Relaxed structures from a DFT study of the ligand transfer F* + TiCl4 → Cl* + TiFCl3, which hands Cl to a top In atom (originally bonded to 6 F) on InF3(01-12)

They can include metastable forms and reference structures, such as a clean host or a free molecule. Learned potentials proposed many of the starting structures, and made any amorphous part.

A slab (Cl4F72In24Ti), relaxed in r2SCAN+rVV10 with the first 24 atoms held:
101
Lattice="11.4597 0 0 5.7299 10.2496 0 0 0 27.5" pbc="T T F"
F 4.925 1.24 6.003
F 10.655 1.24 6.003
F 7.801 6.435 6
F 13.531 6.436 6
F 10.554 8.828 6.565
F 16.284 8.828 6.565
F 7.689 9.105 6.56
F 13.419 9.105 6.56
F 5.389 3.709 6.727
F 11.118 3.709 6.727
F 2.524 3.971 6.723
F 8.254 3.971 6.723
In 0.406 0.037 7.272
In 6.136 0.037 7.272
F 1.966 1.437 7.312
F 7.696 1.437 7.312
In 3.796 2.465 7.317
In 9.526 2.465 7.317
In 6.662 5.218 7.319
In 12.392 5.218 7.319
F 4.825 6.239 7.313
F 10.555 6.239 7.314
In 9 7.645 7.278
In 14.73 7.645 7.277
F 4.713 0.985 8.476
F 10.462 0.998 8.48
F 7.57 6.704 8.473
F 13.323 6.684 8.474
F 9.633 8.387 9.111
F 6.779 9.571 9.107
F 12.501 9.556 9.112
F 3.763 3.396 9.172
F 9.435 3.358 9.193
F 6.592 4.307 9.194
F 12.342 4.324 9.204
F 15.336 8.322 9.164
F 8.73 0.898 10.536
F 11.577 6.765 10.507
F 3.011 0.887 10.575
F 5.971 1.777 10.618
F 8.795 5.913 10.642
F 5.808 6.736 10.57
F 11.692 1.784 10.679
F 14.524 5.928 10.755
In 4.113 2.576 11.05
In 1.216 0.006 11.075
In 6.951 0.009 11.071
In 9.816 2.568 11.09
In 6.95 5.099 11.091
In 12.656 5.101 11.135
In 9.803 7.672 11.069
In 15.526 7.677 11.177
F 7.931 8.472 11.457
F 10.882 9.379 11.543
F 16.58 9.416 11.509
F 2.331 3.432 11.619
F 10.819 4.284 11.626
F 13.691 8.536 11.612
F 8.035 3.447 11.713
F 5.183 4.212 11.739
F 7.16 0.81 12.987
F 4.326 1.765 12.97
F 10.017 1.812 13.021
F 7.188 5.867 13.022
F 12.848 5.875 13.047
F 10.187 6.935 12.968
F 1.324 0.592 13.07
F 4.502 7.11 13.148
F 9.178 9.318 13.661
F 12.222 3.423 13.791
F 15.075 9.514 13.86
F 6.441 3.442 14.277
F 3.348 4.103 14.54
F 9.368 4.193 14.522
F 12.042 8.867 14.577
In 4.667 2.533 14.834
In 10.665 2.557 14.843
In 10.24 7.908 14.804
In 7.718 0.149 14.861
In 7.533 5.087 14.882
F 6.307 8.539 14.892
In 7.692 10.097 14.905
In 12.953 5.034 14.97
In 15.772 7.95 15.071
F 14.127 6.748 15.189
F 8.513 6.844 15.246
F 2.996 1.535 15.519
F 5.415 5.72 15.525
F 11.392 6.361 15.539
F 11.729 0.905 15.576
F 5.988 1.093 15.572
F 8.904 1.712 15.577
F 11.702 3.778 16.193
F 9.135 9.155 16.153
F 14.424 9.21 16.245
F 4.964 3.427 16.751
Cl 7.471 4.784 17.311
Ti 4.989 5.191 17.43
Cl 14.162 5.025 17.495
Cl 5.006 7.538 17.558
Cl 5.25 4.915 19.576

A slab (Cl4F72In24Ti), relaxed in r2SCAN+rVV10 with the first 24 atoms held:
101
Lattice="11.4597 0 0 5.7299 10.2496 0 0 0 27.5" pbc="T T F"
F 4.925 1.24 6.003
F 10.655 1.24 6.003
F 7.801 6.435 6
F 13.531 6.436 6
F 10.554 8.828 6.565
F 16.284 8.828 6.565
F 7.689 9.105 6.56
F 13.419 9.105 6.56
F 5.389 3.709 6.727
F 11.118 3.709 6.727
F 2.524 3.971 6.723
F 8.254 3.971 6.723
In 0.406 0.037 7.272
In 6.136 0.037 7.272
F 1.966 1.437 7.312
F 7.696 1.437 7.312
In 3.796 2.465 7.317
In 9.526 2.465 7.317
In 6.662 5.218 7.319
In 12.392 5.218 7.319
F 4.825 6.239 7.313
F 10.555 6.239 7.314
In 9 7.645 7.278
In 14.73 7.645 7.277
F 4.723 0.988 8.475
F 10.468 0.995 8.484
F 7.556 6.733 8.459
F 13.276 6.725 8.461
F 15.369 8.338 9.139
F 9.61 8.398 9.125
F 6.776 9.538 9.105
F 12.486 9.561 9.118
F 3.75 3.367 9.188
F 9.453 3.354 9.186
F 12.361 4.297 9.178
F 6.58 4.399 9.244
F 2.986 0.908 10.515
F 11.567 6.779 10.529
F 8.741 0.88 10.574
F 14.543 5.922 10.603
F 5.957 1.773 10.651
F 11.684 1.783 10.691
F 8.741 5.961 10.68
F 5.888 6.811 10.692
In 1.212 0.002 11.048
In 6.938 0.004 11.079
In 4.098 2.565 11.084
In 9.821 2.575 11.094
In 12.688 5.114 11.073
In 9.795 7.681 11.075
In 15.514 7.674 11.134
In 6.93 5.105 11.214
F 10.823 4.327 11.546
F 13.656 8.495 11.518
F 16.598 9.398 11.534
F 8.024 3.416 11.641
F 8.019 8.587 11.647
F 10.861 9.38 11.597
F 2.326 3.453 11.655
F 5.109 4.255 11.717
F 1.457 0.724 12.993
F 7.146 0.689 13.025
F 4.276 1.7 12.986
F 13.005 5.885 12.975
F 4.281 6.921 13.047
F 10.062 6.986 13.021
F 9.923 1.902 13.073
F 7.318 5.712 13.189
F 12.051 3.427 13.682
F 15.037 9.322 13.774
F 6.479 3.245 13.887
F 9.282 9.344 14.295
F 12.216 8.588 14.54
F 3.429 3.922 14.59
F 6.186 8.685 14.563
In 13.078 4.874 14.797
In 1.781 0 14.874
In 4.827 2.38 14.859
In 10.535 2.684 14.906
F 9.145 4.236 14.888
In 10.379 7.703 14.91
In 13.514 10.222 14.858
In 4.339 7.742 14.979
In 7.148 4.823 15.089
F 11.344 5.933 15.236
F 5.506 6.033 15.231
F 11.568 1 15.543
F 14.223 6.431 15.53
F 6.017 0.816 15.578
F 3.103 1.446 15.592
F 8.845 1.624 15.582
F 8.266 7.076 15.55
F 11.967 3.64 16.16
F 14.574 9.013 16.202
F 5.793 3.566 16.257
F 7.822 9.356 16.786
Cl 10.332 7.993 17.337
Ti 7.839 7.586 17.455
Cl 5.56 7.761 17.528
Cl 7.854 5.234 17.565
Cl 8.114 7.842 19.602

A slab (Cl4F72In24Ti), relaxed in r2SCAN+rVV10 with the first 24 atoms held:
101
Lattice="11.4597 0 0 5.7299 10.2496 0 0 0 27.5" pbc="T T F"
F 4.925 1.24 6.003
F 10.655 1.24 6.003
F 7.801 6.435 6
F 13.531 6.436 6
F 10.554 8.828 6.565
F 16.284 8.828 6.565
F 7.689 9.105 6.56
F 13.419 9.105 6.56
F 5.389 3.709 6.727
F 11.118 3.709 6.727
F 2.524 3.971 6.723
F 8.254 3.971 6.723
In 0.406 0.037 7.272
In 6.136 0.037 7.272
F 1.966 1.437 7.312
F 7.696 1.437 7.312
In 3.796 2.465 7.317
In 9.526 2.465 7.317
In 6.662 5.218 7.319
In 12.392 5.218 7.319
F 4.825 6.239 7.313
F 10.555 6.239 7.314
In 9 7.645 7.278
In 14.73 7.645 7.277
F 4.711 0.978 8.472
F 10.486 1.018 8.49
F 7.568 6.729 8.463
F 13.28 6.724 8.46
F 9.619 8.402 9.118
F 15.374 8.369 9.114
F 12.477 9.548 9.111
F 6.774 9.586 9.135
F 9.423 3.335 9.197
F 3.746 3.36 9.192
F 12.375 4.267 9.162
F 6.571 4.416 9.258
F 2.978 0.892 10.542
F 11.557 6.747 10.47
F 8.74 0.862 10.577
F 5.951 1.759 10.626
F 14.541 5.891 10.563
F 8.716 5.945 10.719
F 5.878 6.793 10.665
F 11.662 1.758 10.791
In 4.092 2.549 11.08
In 9.792 2.566 11.112
In 12.682 5.094 11.052
In 9.802 7.659 11.051
In 15.498 7.656 11.076
In 6.948 10.234 11.124
In 12.661 10.242 11.067
In 6.906 5.105 11.252
F 13.63 8.454 11.447
F 10.8 4.329 11.487
F 16.592 9.356 11.517
F 8.019 8.536 11.624
F 10.873 9.348 11.618
F 2.322 3.444 11.671
F 8.001 3.42 11.671
F 5.101 4.229 11.744
F 13.007 5.896 12.941
F 7.158 0.752 12.981
F 4.314 1.653 12.96
F 4.284 6.795 12.953
F 10.155 6.941 12.976
F 1.504 0.635 13.091
F 9.837 1.933 13.12
F 7.224 5.713 13.273
F 11.934 3.515 13.646
F 14.984 9.303 13.6
F 6.464 3.254 13.958
F 9.206 9.242 14.239
F 6.109 8.653 14.341
F 12.375 8.618 14.37
F 3.398 3.865 14.52
In 7.865 0.035 14.787
In 4.79 2.321 14.847
In 13.085 4.865 14.755
In 15.755 7.738 14.79
In 10.543 7.79 14.798
In 10.507 2.719 14.937
In 7.461 10.103 15.007
F 9.047 4.212 15.079
In 7.045 4.848 15.182
F 11.465 6.04 15.292
F 6.071 0.808 15.522
F 11.523 1.007 15.477
F 5.563 6.27 15.481
F 14.264 6.414 15.456
F 3.118 1.335 15.601
F 8.854 1.624 15.652
F 8.836 6.828 15.762
F 12.001 3.643 16.131
F 14.721 9.037 16.086
F 5.612 3.594 16.257
Cl 10.639 8.683 17.137
Cl 7.302 8.982 17.186
Cl 7.315 5.386 17.689
Ti 8.974 7.031 17.751
Cl 10.546 5.595 18.244
F 8.61 7.601 19.353

A slab (Cl4F72In24Ti), relaxed in r2SCAN+rVV10 with the first 24 atoms held:
101
Lattice="11.4597 0 0 5.7299 10.2496 0 0 0 27.5" pbc="T T F"
F 4.925 1.24 6.003
F 10.655 1.24 6.003
F 7.801 6.435 6
F 13.531 6.436 6
F 10.554 8.828 6.565
F 16.284 8.828 6.565
F 7.689 9.105 6.56
F 13.419 9.105 6.56
F 5.389 3.709 6.727
F 11.118 3.709 6.727
F 2.524 3.971 6.723
F 8.254 3.971 6.723
In 0.406 0.037 7.272
In 6.136 0.037 7.272
F 1.966 1.437 7.312
F 7.696 1.437 7.312
In 3.796 2.465 7.317
In 9.526 2.465 7.317
In 6.662 5.218 7.319
In 12.392 5.218 7.319
F 4.825 6.239 7.313
F 10.555 6.239 7.314
In 9 7.645 7.278
In 14.73 7.645 7.277
F 4.713 0.985 8.476
F 10.462 0.998 8.48
F 7.57 6.704 8.473
F 13.323 6.684 8.474
F 9.633 8.387 9.111
F 6.78 9.571 9.107
F 12.501 9.556 9.112
F 3.763 3.396 9.172
F 9.436 3.359 9.193
F 6.592 4.307 9.193
F 12.342 4.324 9.204
F 15.336 8.322 9.164
F 8.73 0.898 10.536
F 11.577 6.765 10.507
F 3.011 0.887 10.575
F 5.971 1.777 10.618
F 8.795 5.914 10.642
F 5.808 6.736 10.569
F 11.693 1.784 10.679
F 14.524 5.928 10.755
In 4.114 2.576 11.05
In 1.216 0.006 11.075
In 6.951 0.009 11.071
In 9.816 2.568 11.09
In 6.95 5.099 11.091
In 12.657 5.101 11.135
In 9.803 7.672 11.069
In 15.526 7.677 11.177
F 7.931 8.472 11.457
F 10.882 9.379 11.543
F 16.58 9.416 11.509
F 2.331 3.432 11.619
F 10.819 4.284 11.626
F 13.691 8.536 11.611
F 8.035 3.447 11.713
F 5.183 4.212 11.739
F 7.16 0.81 12.987
F 4.327 1.765 12.97
F 10.017 1.812 13.021
F 7.188 5.867 13.022
F 12.848 5.874 13.048
F 10.188 6.935 12.968
F 1.324 0.592 13.07
F 4.502 7.111 13.147
F 9.179 9.319 13.661
F 12.223 3.423 13.792
F 15.075 9.515 13.86
F 6.442 3.441 14.277
F 3.349 4.103 14.54
F 9.368 4.193 14.522
F 12.042 8.867 14.577
In 4.667 2.533 14.834
In 10.666 2.557 14.843
In 10.24 7.908 14.805
In 7.718 0.149 14.861
In 7.533 5.087 14.881
F 6.307 8.54 14.892
In 7.692 10.097 14.905
In 12.953 5.033 14.971
In 15.773 7.95 15.071
F 14.127 6.748 15.188
F 8.513 6.844 15.245
F 2.997 1.535 15.519
F 5.416 5.72 15.524
F 11.392 6.361 15.539
F 11.73 0.905 15.576
F 5.988 1.093 15.573
F 8.904 1.713 15.577
F 11.702 3.779 16.194
F 9.135 9.155 16.153
F 14.425 9.21 16.245
F 4.965 3.427 16.751
Cl 7.472 4.785 17.311
Ti 4.99 5.191 17.429
Cl 14.162 5.024 17.494
Cl 5.007 7.538 17.558
Cl 5.25 4.914 19.575

A slab (Cl4F72In24Ti), relaxed in r2SCAN+rVV10 with the first 24 atoms held:
101
Lattice="11.4597 0 0 5.7299 10.2496 0 0 0 27.5" pbc="T T F"
F 4.925 1.24 6.003
F 10.655 1.24 6.003
F 7.801 6.435 6
F 13.531 6.436 6
F 10.554 8.828 6.565
F 16.284 8.828 6.565
F 7.689 9.105 6.56
F 13.419 9.105 6.56
F 5.389 3.709 6.727
F 11.118 3.709 6.727
F 2.524 3.971 6.723
F 8.254 3.971 6.723
In 0.406 0.037 7.272
In 6.136 0.037 7.272
F 1.966 1.437 7.312
F 7.696 1.437 7.312
In 3.796 2.465 7.317
In 9.526 2.465 7.317
In 6.662 5.218 7.319
In 12.392 5.218 7.319
F 4.825 6.239 7.313
F 10.555 6.239 7.314
In 9 7.645 7.278
In 14.73 7.645 7.277
F 4.723 0.988 8.475
F 10.468 0.995 8.484
F 7.556 6.733 8.459
F 13.276 6.725 8.461
F 15.369 8.337 9.139
F 9.61 8.398 9.125
F 6.776 9.538 9.105
F 12.486 9.561 9.118
F 3.75 3.367 9.188
F 9.453 3.354 9.186
F 12.361 4.297 9.178
F 6.58 4.399 9.243
F 2.986 0.907 10.516
F 11.566 6.779 10.529
F 8.74 0.88 10.574
F 14.542 5.922 10.603
F 5.956 1.772 10.652
F 11.684 1.783 10.691
F 8.741 5.961 10.68
F 5.887 6.811 10.692
In 1.211 0.002 11.049
In 6.938 0.004 11.078
In 4.097 2.564 11.085
In 9.82 2.574 11.094
In 12.687 5.113 11.073
In 9.794 7.681 11.075
In 15.513 7.674 11.135
In 6.929 5.105 11.214
F 10.822 4.327 11.546
F 13.655 8.495 11.518
F 16.597 9.398 11.534
F 8.023 3.415 11.641
F 8.018 8.587 11.647
F 10.861 9.38 11.596
F 2.325 3.452 11.655
F 5.108 4.255 11.716
F 1.456 0.723 12.994
F 7.145 0.688 13.026
F 4.275 1.7 12.986
F 13.004 5.884 12.976
F 4.281 6.92 13.047
F 10.061 6.987 13.021
F 9.923 1.902 13.073
F 7.318 5.711 13.189
F 12.05 3.427 13.683
F 15.035 9.32 13.774
F 6.478 3.245 13.887
F 9.281 9.344 14.296
F 12.215 8.588 14.541
F 3.428 3.922 14.591
F 6.185 8.686 14.563
In 13.077 4.874 14.798
In 1.781 0 14.875
In 4.826 2.381 14.859
In 10.535 2.684 14.906
F 9.144 4.236 14.889
In 10.377 7.702 14.911
In 13.513 10.221 14.858
In 4.338 7.742 14.98
In 7.148 4.823 15.089
F 11.343 5.932 15.236
F 5.505 6.032 15.23
F 11.567 1 15.544
F 14.223 6.431 15.531
F 8.264 7.075 15.55
F 6.016 0.816 15.578
F 3.102 1.446 15.593
F 8.845 1.624 15.582
F 11.966 3.64 16.16
F 14.573 9.014 16.202
F 5.793 3.567 16.256
F 7.821 9.355 16.786
Cl 10.329 7.99 17.338
Ti 7.837 7.585 17.455
Cl 5.557 7.759 17.527
Cl 7.854 5.235 17.566
Cl 8.111 7.843 19.602

A slab (Cl4F72In24Ti), relaxed in r2SCAN+rVV10 with the first 24 atoms held:
101
Lattice="11.4597 0 0 5.7299 10.2496 0 0 0 27.5" pbc="T T F"
F 4.925 1.24 6.003
F 10.655 1.24 6.003
F 7.801 6.435 6
F 13.531 6.436 6
F 10.554 8.828 6.565
F 16.284 8.828 6.565
F 7.689 9.105 6.56
F 13.419 9.105 6.56
F 5.389 3.709 6.727
F 11.118 3.709 6.727
F 2.524 3.971 6.723
F 8.254 3.971 6.723
In 0.406 0.037 7.272
In 6.136 0.037 7.272
F 1.966 1.437 7.312
F 7.696 1.437 7.312
In 3.796 2.465 7.317
In 9.526 2.465 7.317
In 6.662 5.218 7.319
In 12.392 5.218 7.319
F 4.825 6.239 7.313
F 10.555 6.239 7.314
In 9 7.645 7.278
In 14.73 7.645 7.277
F 4.711 0.978 8.472
F 10.486 1.018 8.49
F 7.568 6.729 8.463
F 13.28 6.724 8.46
F 9.619 8.402 9.118
F 15.374 8.369 9.114
F 12.477 9.548 9.111
F 6.774 9.586 9.135
F 9.422 3.335 9.197
F 3.745 3.36 9.192
F 12.375 4.267 9.162
F 6.571 4.416 9.258
F 2.978 0.892 10.541
F 11.557 6.746 10.47
F 8.74 0.862 10.576
F 5.951 1.759 10.626
F 14.541 5.891 10.562
F 8.716 5.945 10.719
F 5.877 6.793 10.665
F 11.662 1.758 10.791
In 4.092 2.549 11.08
In 9.792 2.566 11.112
In 12.681 5.093 11.052
In 9.802 7.659 11.051
In 15.498 7.656 11.076
In 6.947 10.234 11.124
In 12.661 10.242 11.067
In 6.906 5.106 11.252
F 13.63 8.454 11.447
F 10.8 4.329 11.487
F 16.592 9.356 11.516
F 8.019 8.536 11.623
F 10.873 9.348 11.618
F 2.322 3.444 11.671
F 8.001 3.42 11.671
F 5.101 4.229 11.744
F 13.006 5.896 12.94
F 7.159 0.752 12.981
F 4.314 1.653 12.96
F 4.283 6.794 12.953
F 10.155 6.941 12.976
F 1.504 0.635 13.091
F 9.837 1.933 13.119
F 7.224 5.713 13.274
F 11.934 3.514 13.646
F 14.984 9.303 13.6
F 6.463 3.254 13.958
F 9.206 9.242 14.238
F 6.109 8.653 14.341
F 12.376 8.618 14.369
F 3.398 3.865 14.521
In 7.865 0.035 14.787
In 4.79 2.321 14.847
In 13.084 4.865 14.755
In 15.754 7.738 14.79
In 10.543 7.791 14.797
In 10.506 2.719 14.937
In 7.461 10.103 15.007
F 9.047 4.213 15.078
In 7.045 4.847 15.183
F 11.465 6.04 15.292
F 6.071 0.808 15.522
F 11.523 1.007 15.477
F 5.562 6.269 15.481
F 14.261 6.416 15.455
F 3.117 1.335 15.6
F 8.854 1.624 15.652
F 8.837 6.828 15.762
F 12 3.643 16.131
F 14.721 9.037 16.086
F 5.615 3.591 16.258
Cl 10.641 8.683 17.137
Cl 7.301 8.982 17.186
Cl 7.316 5.387 17.689
Ti 8.975 7.032 17.751
Cl 10.547 5.596 18.243
F 8.612 7.602 19.353

A slab (ClF71In24), relaxed in r2SCAN+rVV10 with the first 24 atoms held:
96
Lattice="11.4597 0 0 5.7299 10.2496 0 0 0 27.5" pbc="T T F"
F 4.925 1.24 6.003
F 10.655 1.24 6.003
F 7.801 6.435 6
F 13.531 6.436 6
F 10.554 8.828 6.565
F 16.284 8.828 6.565
F 7.689 9.105 6.56
F 13.419 9.105 6.56
F 5.389 3.709 6.727
F 11.118 3.709 6.727
F 2.524 3.971 6.723
F 8.254 3.971 6.723
In 0.406 0.037 7.272
In 6.136 0.037 7.272
F 1.966 1.437 7.312
F 7.696 1.437 7.312
In 3.796 2.465 7.317
In 9.526 2.465 7.317
In 6.662 5.218 7.319
In 12.392 5.218 7.319
F 4.825 6.239 7.313
F 10.555 6.239 7.314
In 9 7.645 7.278
In 14.73 7.645 7.277
F 4.724 0.991 8.481
F 10.463 0.997 8.484
F 7.561 6.716 8.464
F 13.286 6.721 8.461
F 9.625 8.369 9.129
F 15.356 8.372 9.126
F 6.769 9.587 9.131
F 12.492 9.578 9.124
F 3.717 3.341 9.197
F 9.447 3.333 9.203
F 6.615 4.304 9.185
F 12.349 4.305 9.188
F 5.838 6.77 10.519
F 11.572 6.761 10.521
F 3.001 0.872 10.612
F 8.74 0.864 10.619
F 8.786 5.917 10.627
F 14.516 5.908 10.614
F 5.959 1.761 10.696
F 11.682 1.755 10.734
In 4.094 2.562 11.098
In 9.817 2.562 11.114
In 6.935 5.108 11.091
In 12.672 5.101 11.099
In 9.799 7.65 11.093
In 15.515 7.65 11.09
In 6.942 10.23 11.116
In 12.666 10.233 11.1
F 7.953 8.475 11.53
F 13.651 8.457 11.484
F 5.09 4.303 11.579
F 10.822 4.304 11.581
F 16.6 9.343 11.582
F 10.861 9.357 11.592
F 2.317 3.447 11.68
F 8.041 3.456 11.67
F 4.274 1.808 13.042
F 7.231 5.902 13
F 12.988 5.894 13.011
F 4.411 6.872 12.998
F 10.178 6.906 13.01
F 1.377 0.611 13.106
F 7.116 0.644 13.071
F 9.961 1.851 13.083
F 6.345 3.465 13.72
F 12.048 3.469 13.736
F 14.888 9.222 13.717
F 9.139 9.214 13.866
F 3.394 4.035 14.784
F 11.988 8.703 14.827
In 4.878 2.555 14.886
In 10.586 2.581 14.931
F 9.057 4.001 14.903
In 7.197 4.988 14.866
In 12.977 4.96 14.869
In 4.331 7.733 14.887
In 10.136 7.712 14.922
F 6.159 8.756 14.893
In 13.471 10.174 14.918
In 7.684 10.191 14.989
F 8.462 6.516 15.41
F 5.604 6.222 15.479
F 11.364 6.167 15.482
F 14.202 6.499 15.496
F 6.123 1.045 15.613
F 8.999 1.42 15.633
F 3.217 1.512 15.567
F 11.821 1.079 15.672
F 6.076 3.747 16.18
F 11.855 3.737 16.2
F 14.682 8.981 16.197
Cl 9.048 9.017 16.797
